Relaxed structures from a DFT study of an adatom of Mo on free-standing monolayer MoS2 (2H) under 2% biaxial tension

They can include metastable forms and reference structures, such as a clean host or a free molecule. Learned potentials proposed many of the starting structures, and made any amorphous part.

A slab (Mo37S72), relaxed in r2SCAN+rVV10:
109
Lattice="19.4144 0 0 -9.7072 16.8134 0 0 0 19" pbc="T T F"
S 0 2.089 7.674
S 6.499 1.903 7.832
S 9.707 1.905 7.822
S 12.916 1.903 7.832
S -3.204 13.033 7.845
S 0 13.031 7.82
S 3.205 13.033 7.845
S -1.585 15.862 7.798
S 1.586 15.862 7.798
S 3.297 1.851 7.861
S 16.118 1.851 7.86
S -1.644 4.67 7.867
S 1.645 4.67 7.867
S 4.876 4.699 7.872
S 8.101 4.726 7.868
S 11.313 4.726 7.868
S 14.539 4.699 7.871
S 0 7.438 7.872
S -3.246 7.461 7.881
S 3.247 7.461 7.882
S 6.5 7.517 7.911
S 9.707 7.54 7.928
S 12.915 7.518 7.91
S -1.616 10.231 7.858
S 1.617 10.231 7.858
S -4.859 10.258 7.901
S 4.859 10.258 7.902
S -6.429 13.052 7.939
S 6.43 13.052 7.939
S -7.87 15.778 7.891
S 7.872 15.778 7.891
S -4.766 15.854 7.86
S 4.767 15.854 7.859
S 8.14 10.354 7.984
S 11.274 10.354 7.984
S 9.708 13.223 8.147
Mo 0.001 0.017 8.873
Mo 9.708 0.006 9.338
Mo 3.397 0.003 9.442
Mo 6.556 0.007 9.351
Mo 12.859 0.007 9.35
Mo 16.018 0.003 9.442
Mo 1.659 2.768 9.363
Mo 4.888 2.819 9.391
Mo 8.105 2.831 9.374
Mo 11.309 2.831 9.374
Mo 14.527 2.819 9.39
Mo 17.756 2.768 9.362
Mo 0 5.57 9.402
Mo 3.246 5.598 9.413
Mo 6.486 5.629 9.42
Mo 9.707 5.641 9.426
Mo 12.929 5.629 9.419
Mo 16.169 5.598 9.412
Mo -4.845 8.396 9.436
Mo -1.613 8.377 9.41
Mo 1.614 8.377 9.41
Mo 4.846 8.396 9.436
Mo -3.204 11.182 9.406
Mo 0 11.177 9.383
Mo 3.205 11.182 9.407
Mo -4.755 13.977 9.42
Mo -1.586 13.991 9.357
Mo 1.587 13.991 9.357
Mo 4.756 13.977 9.42
Mo 8.096 8.448 9.481
Mo 11.319 8.448 9.48
Mo -6.435 11.197 9.473
Mo 6.435 11.197 9.474
Mo 9.708 11.299 9.567
Mo -7.859 14.034 9.621
Mo 7.86 14.034 9.622
S 0 1.559 10.722
S 3.284 1.883 10.932
S 6.515 1.876 10.905
S 9.708 1.871 10.895
S 12.9 1.876 10.905
S 16.131 1.883 10.931
S -1.62 4.612 10.921
S 1.62 4.612 10.921
S 4.872 4.672 10.945
S 8.098 4.676 10.944
S 11.317 4.676 10.943
S 14.543 4.672 10.944
S 0 7.431 10.945
S -1.595 10.246 10.939
S 1.595 10.246 10.939
S -3.144 13.053 10.937
S 0 13.058 10.905
S 3.144 13.053 10.937
S -4.652 15.884 10.924
S -1.566 15.873 10.887
S 1.566 15.874 10.887
S 4.653 15.885 10.924
S -3.222 7.45 10.96
S 3.222 7.45 10.96
S 6.465 7.477 10.981
S 9.708 7.484 11
S 12.95 7.477 10.98
S -4.798 10.246 10.975
S 4.798 10.246 10.976
S 8.071 10.308 11.041
S 11.344 10.308 11.041
S -6.273 12.995 11.041
S 6.273 12.996 11.041
Mo 9.708 15.863 10.953
S 9.708 13.315 11.15
S -7.434 15.71 11.326
S 7.435 15.711 11.326

A slab (Mo37S72, charge +1, net moment 5 μB), relaxed in r2SCAN+rVV10:
109
Lattice="19.4144 0 0 -9.7072 16.8134 0 0 0 19" pbc="T T F"
S 3.239 1.869 7.228
S 6.472 1.871 7.205
S 9.708 1.871 7.196
S 12.944 1.871 7.205
S 16.176 1.869 7.228
S -1.621 4.663 7.215
S 1.622 4.663 7.215
S 4.857 4.668 7.205
S 8.091 4.671 7.196
S 11.324 4.671 7.196
S 14.558 4.668 7.205
S -3.238 7.47 7.196
S 0 7.466 7.199
S 3.238 7.47 7.196
S 6.475 7.471 7.196
S 9.708 7.471 7.197
S 12.941 7.471 7.196
S -4.856 10.274 7.196
S -1.619 10.274 7.191
S 1.62 10.274 7.192
S 4.857 10.274 7.196
S 8.093 10.273 7.205
S 11.322 10.273 7.205
S -6.479 13.077 7.216
S -3.241 13.08 7.199
S 0 13.078 7.191
S 3.242 13.08 7.199
S 6.48 13.077 7.216
S 9.708 13.074 7.228
S -4.857 15.886 7.215
S -1.618 15.882 7.196
S 1.619 15.882 7.196
S 4.858 15.886 7.215
S 0 1.851 7.28
S -8.103 15.887 7.28
S 8.104 15.887 7.28
Mo 6.481 0.002 8.742
Mo 9.708 0.002 8.732
Mo 12.934 0.002 8.742
Mo 8.093 2.805 8.736
Mo 11.322 2.805 8.736
Mo 0 5.606 8.746
Mo 3.242 5.611 8.742
Mo 6.476 5.606 8.736
Mo 9.708 5.604 8.733
Mo 12.939 5.606 8.736
Mo 16.173 5.611 8.742
Mo -1.619 8.407 8.731
Mo 1.619 8.407 8.731
Mo 4.856 8.405 8.732
Mo 8.09 8.402 8.736
Mo 11.325 8.402 8.736
Mo 14.56 8.405 8.732
Mo -3.235 11.207 8.731
Mo 0 11.208 8.727
Mo 3.236 11.207 8.731
Mo 6.469 11.2 8.742
Mo 12.946 11.2 8.742
Mo -4.851 14.01 8.746
Mo -1.616 14.011 8.731
Mo 1.617 14.011 8.731
Mo 4.852 14.01 8.747
Mo 0 -0.001 8.829
Mo 3.26 0.01 8.774
Mo 16.155 0.01 8.774
Mo 1.639 2.817 8.774
Mo 4.864 2.808 8.753
Mo 14.551 2.808 8.753
Mo 17.776 2.817 8.774
Mo 9.708 11.197 8.753
Mo 8.087 13.985 8.775
Mo 11.329 13.985 8.775
S 3.262 1.883 10.303
S 6.488 1.871 10.28
S 9.708 1.868 10.271
S 12.927 1.871 10.28
S 16.153 1.883 10.303
S -1.63 4.701 10.29
S 1.631 4.701 10.29
S 4.865 4.682 10.28
S 8.094 4.672 10.272
S 11.321 4.672 10.272
S 14.55 4.682 10.28
S -3.238 7.481 10.271
S 0 7.482 10.271
S 3.239 7.481 10.271
S 6.472 7.472 10.271
S 9.708 7.468 10.272
S 12.943 7.472 10.271
S -4.847 10.268 10.271
S -1.616 10.275 10.265
S 1.617 10.275 10.266
S 4.848 10.267 10.271
S 8.084 10.259 10.28
S 11.331 10.259 10.28
S 9.708 13.047 10.303
S -6.45 13.05 10.29
S -3.227 13.072 10.271
S 0 13.075 10.265
S 3.228 13.072 10.272
S 6.451 13.05 10.29
S -4.82 15.874 10.29
S -1.608 15.877 10.271
S 1.609 15.877 10.271
S 4.821 15.874 10.29
S 0 1.963 10.356
S -8.006 15.831 10.356
S 8.006 15.831 10.356
Mo 0 -0.002 11.809

A slab (Mo37S72, charge +1, net moment 5 μB), relaxed in r2SCAN+rVV10:
109
Lattice="19.4144 0 0 -9.7072 16.8134 0 0 0 19" pbc="T T F"
S 6.476 1.869 7.147
S 9.707 1.869 7.149
S 4.858 4.673 7.149
S 8.091 4.671 7.147
S 3.237 7.475 7.149
S 6.473 7.472 7.147
S 9.707 7.471 7.149
S 4.852 10.273 7.149
S 8.089 10.269 7.15
S 11.326 10.27 7.149
S -3.237 13.077 7.15
S -1.617 15.88 7.149
S 0.003 1.871 7.202
S 3.243 1.871 7.155
S 12.939 1.872 7.161
S 16.178 1.871 7.205
S -1.618 4.66 7.179
S 1.624 4.675 7.158
S 11.323 4.672 7.153
S 14.555 4.674 7.163
S -3.236 7.467 7.159
S -0.001 7.468 7.158
S 12.942 7.473 7.152
S -4.854 10.273 7.151
S -1.618 10.272 7.152
S 1.618 10.274 7.151
S -6.476 13.078 7.154
S 0.002 13.077 7.151
S 3.24 13.08 7.156
S 6.471 13.07 7.157
S 9.708 13.069 7.157
S -8.099 15.884 7.174
S -4.857 15.881 7.153
S 1.623 15.882 7.156
S 4.865 15.886 7.177
S 8.091 15.877 7.201
Mo 3.24 0.002 8.698
Mo 6.474 0.001 8.686
Mo 9.706 0.001 8.688
Mo 12.94 0.002 8.703
Mo -1.616 2.815 8.734
Mo 1.65 2.82 8.701
Mo 4.865 2.805 8.687
Mo 8.09 2.804 8.685
Mo 11.316 2.805 8.692
Mo 14.532 2.82 8.707
Mo 0.004 5.607 8.703
Mo 3.244 5.612 8.689
Mo 6.475 5.606 8.685
Mo 9.705 5.606 8.687
Mo 12.935 5.612 8.694
Mo 16.175 5.607 8.706
Mo -1.618 8.407 8.693
Mo 1.62 8.407 8.689
Mo 4.855 8.406 8.686
Mo 8.089 8.403 8.686
Mo 11.323 8.405 8.687
Mo 14.558 8.407 8.691
Mo -3.236 11.208 8.687
Mo 0.001 11.209 8.687
Mo 3.236 11.207 8.688
Mo 6.469 11.198 8.689
Mo 9.71 11.197 8.689
Mo 12.942 11.206 8.688
Mo -4.854 14.01 8.688
Mo -1.618 14.011 8.686
Mo 1.618 14.011 8.69
Mo 4.854 14.007 8.701
Mo 8.09 13.976 8.701
Mo 11.326 14.006 8.699
Mo -9.694 16.808 8.73
Mo 6.463 16.807 8.732
S 3.265 1.874 10.231
S 6.479 1.869 10.223
S 9.699 1.869 10.226
S 12.916 1.873 10.237
S 1.639 4.69 10.234
S 4.864 4.675 10.223
S 8.089 4.671 10.223
S 11.315 4.675 10.228
S 14.542 4.691 10.239
S -3.239 7.481 10.232
S 0.004 7.481 10.231
S 3.241 7.478 10.225
S 6.473 7.471 10.223
S 9.705 7.471 10.224
S 12.937 7.479 10.228
S -4.854 10.276 10.225
S -1.618 10.277 10.226
S 1.618 10.275 10.225
S 4.851 10.268 10.225
S 8.089 10.264 10.225
S 11.327 10.268 10.225
S -6.466 13.07 10.227
S -3.235 13.077 10.223
S -0.001 13.077 10.224
S 3.231 13.071 10.229
S 6.464 13.05 10.233
S 9.716 13.05 10.232
S -8.068 15.867 10.246
S -4.845 15.878 10.226
S -1.618 15.879 10.223
S 1.61 15.878 10.229
S 4.836 15.867 10.248
S 0.049 1.894 10.272
S 16.138 1.892 10.275
S -1.616 4.693 10.251
S 8.091 15.828 10.272
Mo 17.811 0.93 11.853

A slab (Mo37S72, charge +1, net moment 5 μB), relaxed in HSE06:
109
Lattice="19.28 0 0 -9.64 16.697 0 0 0 19" pbc="T T F"
S -1.608 10.202 7.147
S 1.608 10.202 7.147
S 0 12.987 7.147
S 0 1.838 7.228
S 3.216 1.856 7.18
S 6.426 1.858 7.159
S 9.64 1.857 7.15
S 12.854 1.858 7.159
S 16.064 1.856 7.18
S -1.61 4.631 7.169
S 1.611 4.631 7.169
S 4.823 4.636 7.159
S 8.034 4.638 7.151
S 11.246 4.638 7.151
S 14.458 4.636 7.159
S -3.215 7.418 7.151
S 0 7.414 7.154
S 3.215 7.418 7.151
S 6.429 7.419 7.151
S 9.64 7.419 7.151
S 12.851 7.419 7.151
S -4.822 10.202 7.151
S 4.823 10.202 7.151
S 8.036 10.202 7.159
S 11.244 10.202 7.159
S -6.434 12.986 7.169
S -3.219 12.989 7.153
S 3.219 12.989 7.153
S 6.435 12.986 7.169
S 9.64 12.983 7.18
S -8.047 15.777 7.228
S -4.824 15.776 7.169
S -1.607 15.771 7.15
S 1.607 15.771 7.15
S 4.824 15.775 7.168
S 8.048 15.777 7.228
Mo 3.235 0.009 8.718
Mo 6.435 0.001 8.688
Mo 9.64 0.001 8.678
Mo 12.845 0.001 8.687
Mo 16.046 0.008 8.718
Mo 1.625 2.796 8.719
Mo 4.829 2.788 8.698
Mo 8.037 2.785 8.682
Mo 11.243 2.785 8.682
Mo 14.451 2.788 8.698
Mo 17.655 2.796 8.718
Mo 0 5.567 8.692
Mo 3.219 5.571 8.688
Mo 6.43 5.567 8.682
Mo 9.64 5.565 8.68
Mo 12.85 5.567 8.682
Mo 16.061 5.571 8.688
Mo -1.608 8.348 8.678
Mo 1.608 8.348 8.678
Mo 4.821 8.347 8.679
Mo 8.034 8.344 8.682
Mo 11.246 8.344 8.682
Mo 14.459 8.347 8.679
Mo -3.213 11.13 8.678
Mo 0 11.131 8.674
Mo 3.213 11.13 8.678
Mo 6.424 11.123 8.688
Mo 9.64 11.12 8.698
Mo 12.856 11.123 8.688
Mo -4.819 13.913 8.692
Mo -1.606 13.914 8.678
Mo 1.606 13.914 8.677
Mo 4.819 13.913 8.692
Mo 8.031 13.891 8.718
Mo 11.249 13.891 8.719
Mo 0 -0.001 8.772
S 3.238 1.869 10.239
S 6.442 1.857 10.217
S 9.64 1.855 10.209
S 12.838 1.857 10.217
S 16.042 1.869 10.239
S 4.83 4.649 10.218
S 8.037 4.639 10.21
S 11.243 4.639 10.21
S 14.45 4.649 10.218
S -1.618 4.666 10.227
S 1.618 4.666 10.227
S -3.216 7.429 10.21
S 0 7.429 10.21
S 3.216 7.429 10.21
S 6.427 7.42 10.21
S 9.64 7.416 10.21
S 12.853 7.42 10.21
S -4.814 10.197 10.21
S -1.605 10.204 10.205
S 1.605 10.204 10.205
S 4.814 10.197 10.21
S 8.028 10.189 10.218
S 11.252 10.189 10.218
S -6.408 12.962 10.227
S -3.206 12.982 10.21
S 0 12.984 10.204
S 3.206 12.982 10.21
S 6.408 12.962 10.227
S 9.64 12.957 10.239
S -4.79 15.765 10.227
S -1.598 15.767 10.21
S 1.598 15.767 10.209
S 4.79 15.765 10.226
S 0 1.939 10.279
S -7.961 15.727 10.279
S 7.96 15.727 10.279
Mo -0.001 0 11.853

A slab (Mo37S72, charge +1, net moment 5 μB), relaxed in HSE06:
109
Lattice="19.28 0 0 -9.64 16.697 0 0 0 19" pbc="T T F"
S 0.007 1.859 7.09
S 3.217 1.86 7.065
S 6.429 1.856 7.054
S 9.64 1.856 7.054
S 12.852 1.86 7.065
S 16.061 1.859 7.09
S -1.606 4.634 7.07
S 1.613 4.637 7.065
S 4.823 4.639 7.056
S 8.034 4.639 7.052
S 11.246 4.639 7.056
S 14.455 4.637 7.065
S -3.214 7.417 7.058
S 0.002 7.417 7.058
S 3.216 7.421 7.054
S 6.428 7.42 7.052
S 9.64 7.42 7.052
S 12.852 7.421 7.054
S -4.82 10.203 7.053
S -1.606 10.202 7.052
S 1.609 10.203 7.053
S 4.821 10.202 7.054
S 8.034 10.201 7.056
S 11.247 10.202 7.054
S -6.43 12.987 7.058
S -3.214 12.987 7.052
S 0.002 12.987 7.052
S 3.218 12.987 7.058
S 6.431 12.981 7.065
S 9.638 12.981 7.065
S -8.036 15.771 7.07
S -4.822 15.772 7.058
S -1.606 15.771 7.053
S 1.61 15.772 7.058
S 4.824 15.771 7.07
S 8.034 15.762 7.09
Mo 3.217 0.001 8.594
Mo 6.429 0.001 8.583
Mo 9.639 0.001 8.583
Mo 12.851 0.001 8.593
Mo -1.606 2.793 8.608
Mo 1.628 2.794 8.604
Mo 4.828 2.785 8.588
Mo 8.034 2.784 8.582
Mo 11.24 2.785 8.588
Mo 14.441 2.794 8.604
Mo -3.215 5.567 8.594
Mo 0.004 5.567 8.593
Mo 3.22 5.571 8.588
Mo 6.43 5.567 8.582
Mo 9.639 5.567 8.582
Mo 12.849 5.571 8.588
Mo -4.821 8.349 8.583
Mo -1.606 8.348 8.584
Mo 1.609 8.349 8.583
Mo 4.822 8.348 8.582
Mo 8.034 8.346 8.582
Mo 11.246 8.347 8.582
Mo -6.426 11.129 8.583
Mo -3.213 11.131 8.58
Mo 0.001 11.131 8.58
Mo 3.215 11.129 8.583
Mo 6.426 11.123 8.588
Mo 9.643 11.124 8.588
Mo -8.032 13.91 8.593
Mo -4.819 13.914 8.584
Mo -1.606 13.914 8.58
Mo 1.608 13.914 8.584
Mo 4.821 13.911 8.593
Mo 8.034 13.891 8.604
Mo -9.63 16.692 8.608
Mo 6.418 16.691 8.608
S 0.017 1.865 10.141
S 3.236 1.858 10.122
S 6.434 1.855 10.113
S 9.634 1.855 10.113
S 12.833 1.858 10.122
S 16.052 1.864 10.141
S 4.829 4.642 10.114
S 8.034 4.639 10.111
S 11.24 4.642 10.115
S -1.606 4.655 10.126
S 1.621 4.655 10.122
S 14.448 4.655 10.123
S -3.214 7.428 10.115
S 0.003 7.428 10.115
S 3.218 7.426 10.113
S 6.429 7.42 10.111
S 9.64 7.42 10.111
S 12.851 7.426 10.113
S -4.818 10.204 10.11
S -1.606 10.205 10.109
S 1.607 10.204 10.11
S 4.818 10.198 10.113
S 8.034 10.194 10.114
S 11.251 10.198 10.113
S -6.421 12.981 10.114
S -3.211 12.985 10.109
S -0.001 12.985 10.109
S 3.209 12.981 10.114
S 6.419 12.966 10.122
S 9.649 12.966 10.122
S 8.034 15.75 10.141
S -8.018 15.761 10.126
S -4.812 15.767 10.114
S -1.606 15.768 10.11
S 1.6 15.767 10.114
S 4.806 15.761 10.126
Mo 17.678 0.924 11.948

A slab (Mo37S72), relaxed in HSE06:
109
Lattice="19.28 0 0 -9.64 16.697 0 0 0 19" pbc="T T F"
S 0 2.076 7.683
S 6.454 1.892 7.836
S 9.641 1.893 7.826
S 12.828 1.892 7.837
S -3.184 12.944 7.849
S 0 12.942 7.823
S 3.183 12.944 7.849
S -1.575 15.754 7.802
S 1.576 15.754 7.802
S 3.276 1.841 7.868
S 16.007 1.841 7.869
S -1.632 4.636 7.876
S 1.632 4.637 7.875
S 4.842 4.67 7.877
S 8.046 4.696 7.872
S 11.235 4.696 7.873
S 14.439 4.669 7.878
S -3.223 7.411 7.887
S 0 7.385 7.878
S 3.223 7.411 7.887
S 6.455 7.468 7.916
S 9.641 7.491 7.933
S 12.825 7.468 7.916
S -4.827 10.189 7.907
S -1.606 10.161 7.863
S 1.605 10.161 7.863
S 4.826 10.188 7.907
S -6.388 12.965 7.948
S 6.387 12.964 7.947
S -7.814 15.666 7.897
S -4.737 15.748 7.866
S 4.737 15.747 7.866
S 7.813 15.664 7.896
S 8.087 10.286 7.993
S 11.193 10.286 7.993
S 9.64 13.137 8.16
Mo -0.001 0.014 8.886
Mo 6.511 0.009 9.346
Mo 9.64 0.006 9.334
Mo 12.77 0.008 9.347
Mo 3.372 0.006 9.441
Mo 15.909 0.005 9.442
Mo 1.65 2.749 9.362
Mo 17.632 2.749 9.364
Mo 4.856 2.803 9.388
Mo 8.05 2.814 9.37
Mo 11.232 2.814 9.37
Mo 14.426 2.802 9.389
Mo 0 5.531 9.402
Mo 3.224 5.561 9.41
Mo 6.442 5.592 9.416
Mo 9.641 5.604 9.422
Mo 12.839 5.592 9.417
Mo 16.057 5.561 9.411
Mo -4.811 8.34 9.433
Mo -1.602 8.32 9.407
Mo 1.602 8.32 9.407
Mo 4.812 8.34 9.433
Mo -3.182 11.107 9.403
Mo 0 11.101 9.379
Mo 3.182 11.106 9.402
Mo -4.722 13.882 9.417
Mo -1.576 13.896 9.353
Mo 1.575 13.895 9.353
Mo 4.721 13.881 9.417
Mo 8.04 8.391 9.478
Mo 11.241 8.392 9.478
Mo -6.391 11.122 9.473
Mo 6.39 11.12 9.473
Mo 9.64 11.221 9.57
Mo -7.807 13.938 9.622
Mo 7.805 13.936 9.622
S 0.002 1.549 10.715
S 3.266 1.874 10.921
S 6.472 1.864 10.893
S 9.641 1.859 10.882
S 12.809 1.863 10.894
S 16.016 1.873 10.922
S -1.611 4.583 10.914
S 1.612 4.583 10.913
S 4.84 4.643 10.933
S 8.043 4.645 10.931
S 11.238 4.645 10.932
S 14.441 4.642 10.934
S -3.199 7.4 10.949
S 0 7.382 10.935
S 3.2 7.4 10.949
S -1.584 10.178 10.927
S 1.583 10.177 10.927
S -3.121 12.965 10.925
S 0 12.969 10.892
S 3.12 12.964 10.925
S -4.62 15.777 10.913
S -1.555 15.765 10.874
S 1.555 15.765 10.874
S 4.62 15.776 10.913
S 6.42 7.426 10.969
S 9.64 7.433 10.989
S 12.861 7.427 10.97
S -4.763 10.177 10.965
S 4.763 10.176 10.964
S 8.012 10.235 11.033
S 11.269 10.235 11.033
S -6.225 12.908 11.032
S 6.224 12.905 11.032
Mo 9.637 15.752 10.953
S 9.639 13.217 11.143
S -7.376 15.598 11.316
S 7.371 15.594 11.317

A slab (Mo37S72, net moment 4 μB), relaxed in HSE06:
109
Lattice="19.28 0 0 -9.64 16.697 0 0 0 19" pbc="T T F"
S 3.224 1.861 7.314
S 6.437 1.858 7.302
S 9.651 1.859 7.306
S 12.866 1.858 7.334
S -1.618 4.63 7.339
S 1.61 4.649 7.311
S 4.828 4.645 7.302
S 8.044 4.644 7.305
S 11.255 4.641 7.319
S 14.464 4.628 7.341
S -3.218 7.417 7.322
S -0.006 7.419 7.311
S 3.215 7.427 7.299
S 6.436 7.428 7.307
S 9.647 7.427 7.319
S 12.854 7.421 7.326
S -4.825 10.201 7.322
S -1.612 10.2 7.308
S 1.604 10.204 7.302
S 4.821 10.207 7.309
S 8.043 10.213 7.334
S 11.24 10.212 7.341
S -6.439 12.981 7.339
S -3.218 12.982 7.311
S -0.001 12.984 7.302
S 3.218 12.989 7.317
S -4.808 15.766 7.311
S -1.6 15.767 7.299
S 1.61 15.768 7.309
S 16.068 1.833 7.388
S -0.008 1.874 7.371
S 6.439 12.999 7.363
S 9.621 12.999 7.388
S -8.02 15.753 7.371
S 4.837 15.773 7.362
S 8.063 15.786 7.481
Mo 6.443 0 8.831
Mo 9.639 -0.001 8.831
Mo 4.836 2.792 8.833
Mo 8.041 2.786 8.831
Mo 11.247 2.785 8.847
Mo 0.003 5.573 8.849
Mo 3.222 5.579 8.831
Mo 6.434 5.57 8.831
Mo 9.644 5.568 8.842
Mo 4.819 8.348 8.831
Mo 8.035 8.347 8.847
Mo -1.608 8.351 8.842
Mo 1.606 8.351 8.831
Mo -3.212 11.129 8.842
Mo -0.003 11.129 8.832
Mo 3.206 11.127 8.837
Mo -4.812 13.912 8.849
Mo -1.605 13.912 8.831
Mo 1.599 13.91 8.837
Mo 0.074 0.042 8.895
Mo 3.258 0.011 8.852
Mo 1.638 2.816 8.852
Mo 14.454 2.784 8.885
Mo 17.653 2.805 8.895
Mo -3.214 5.575 8.863
Mo 12.853 5.568 8.856
Mo -4.819 8.349 8.852
Mo 11.249 8.347 8.856
Mo -6.418 11.125 8.863
Mo 6.415 11.115 8.857
Mo 9.638 11.125 8.886
Mo 4.801 13.903 8.875
Mo 8.01 13.883 8.95
Mo 11.256 13.885 8.895
Mo 3.194 16.695 8.857
Mo 6.388 16.692 8.95
S 0.036 1.938 10.429
S 3.247 1.875 10.369
S 6.442 1.859 10.358
S 9.636 1.853 10.363
S 12.831 1.854 10.39
S 16.05 1.88 10.436
S 4.831 4.649 10.358
S 8.035 4.639 10.362
S 11.242 4.639 10.376
S -1.606 4.675 10.397
S 1.628 4.67 10.372
S 14.454 4.653 10.395
S -3.21 7.434 10.382
S 0.005 7.431 10.368
S 3.215 7.428 10.36
S 6.423 7.418 10.363
S 9.639 7.416 10.376
S 12.855 7.422 10.382
S -4.807 10.2 10.382
S -1.603 10.206 10.367
S 1.6 10.201 10.361
S 4.802 10.187 10.369
S 8.021 10.184 10.391
S 11.257 10.19 10.395
S 6.373 12.923 10.415
S -6.394 12.969 10.397
S -3.201 12.985 10.368
S -0.006 12.982 10.361
S 3.185 12.97 10.378
S 9.653 12.96 10.436
S -7.943 15.758 10.429
S -4.781 15.771 10.372
S -1.599 15.767 10.36
S 1.583 15.762 10.369
S 4.738 15.754 10.415
S 7.677 15.564 10.721
Mo 9.465 16.595 11.701

A slab (Mo37S72, net moment 6 μB), relaxed in HSE06:
109
Lattice="19.28 0 0 -9.64 16.697 0 0 0 19" pbc="T T F"
S 3.219 1.858 7.204
S 6.428 1.859 7.183
S 9.64 1.856 7.175
S 12.853 1.859 7.182
S 16.061 1.859 7.204
S -1.61 4.638 7.191
S 1.61 4.638 7.191
S 4.824 4.636 7.182
S 8.036 4.639 7.176
S 11.245 4.639 7.176
S 14.456 4.636 7.182
S -3.216 7.421 7.175
S 0 7.418 7.176
S 3.216 7.421 7.175
S 6.428 7.42 7.175
S 9.64 7.418 7.176
S 12.852 7.42 7.175
S -4.821 10.201 7.175
S -1.606 10.204 7.171
S 1.607 10.204 7.171
S 4.821 10.201 7.175
S 8.037 10.201 7.183
S 11.244 10.201 7.183
S -6.428 12.984 7.192
S -3.215 12.987 7.176
S 0 12.986 7.171
S 3.215 12.987 7.176
S 6.429 12.984 7.192
S 9.64 12.98 7.204
S -4.818 15.772 7.191
S -1.605 15.771 7.175
S 1.605 15.771 7.175
S 4.818 15.772 7.191
S 0 1.841 7.25
S -8.045 15.776 7.251
S 8.046 15.776 7.251
Mo 3.241 0.006 8.736
Mo 6.437 0.002 8.709
Mo 9.64 0.001 8.7
Mo 12.843 0.002 8.708
Mo 16.039 0.007 8.736
Mo 1.627 2.802 8.736
Mo 4.833 2.79 8.718
Mo 8.038 2.785 8.704
Mo 11.243 2.785 8.704
Mo 14.447 2.79 8.718
Mo 17.654 2.803 8.736
Mo 0 5.574 8.712
Mo 3.221 5.573 8.708
Mo 6.431 5.568 8.704
Mo 9.64 5.565 8.702
Mo 12.85 5.568 8.704
Mo 16.06 5.573 8.708
Mo -4.821 8.348 8.7
Mo 4.821 8.348 8.7
Mo 8.033 8.344 8.704
Mo 11.247 8.344 8.704
Mo -1.606 8.351 8.699
Mo 1.607 8.351 8.699
Mo -3.211 11.13 8.699
Mo 0 11.131 8.696
Mo 3.211 11.13 8.699
Mo 6.424 11.121 8.709
Mo 9.64 11.117 8.719
Mo 12.857 11.121 8.709
Mo -4.812 13.91 8.712
Mo -1.604 13.912 8.699
Mo 1.605 13.912 8.699
Mo 4.813 13.909 8.712
Mo 8.026 13.887 8.737
Mo 11.254 13.887 8.737
Mo 0 0 8.789
S 6.442 1.859 10.236
S 9.64 1.854 10.229
S 12.839 1.858 10.236
S 4.83 4.649 10.236
S 8.038 4.64 10.23
S 11.243 4.64 10.23
S 14.45 4.649 10.236
S -1.617 4.671 10.243
S 1.617 4.671 10.243
S -3.216 7.43 10.228
S 0 7.432 10.23
S 3.216 7.43 10.228
S 6.426 7.421 10.229
S 9.64 7.416 10.23
S 12.854 7.421 10.229
S -4.813 10.196 10.228
S -1.604 10.205 10.224
S 1.604 10.205 10.224
S 4.813 10.196 10.229
S 8.029 10.189 10.236
S 11.251 10.189 10.236
S -6.403 12.961 10.243
S -3.203 12.981 10.23
S 0 12.983 10.224
S 3.204 12.981 10.23
S 6.403 12.961 10.243
S -4.786 15.762 10.243
S -1.597 15.767 10.228
S 1.597 15.767 10.228
S 4.786 15.762 10.243
S 0 1.942 10.292
S 3.239 1.87 10.252
S 16.041 1.87 10.252
S 9.64 12.956 10.253
S -7.957 15.726 10.291
S 7.957 15.726 10.292
Mo 0.001 0 11.829
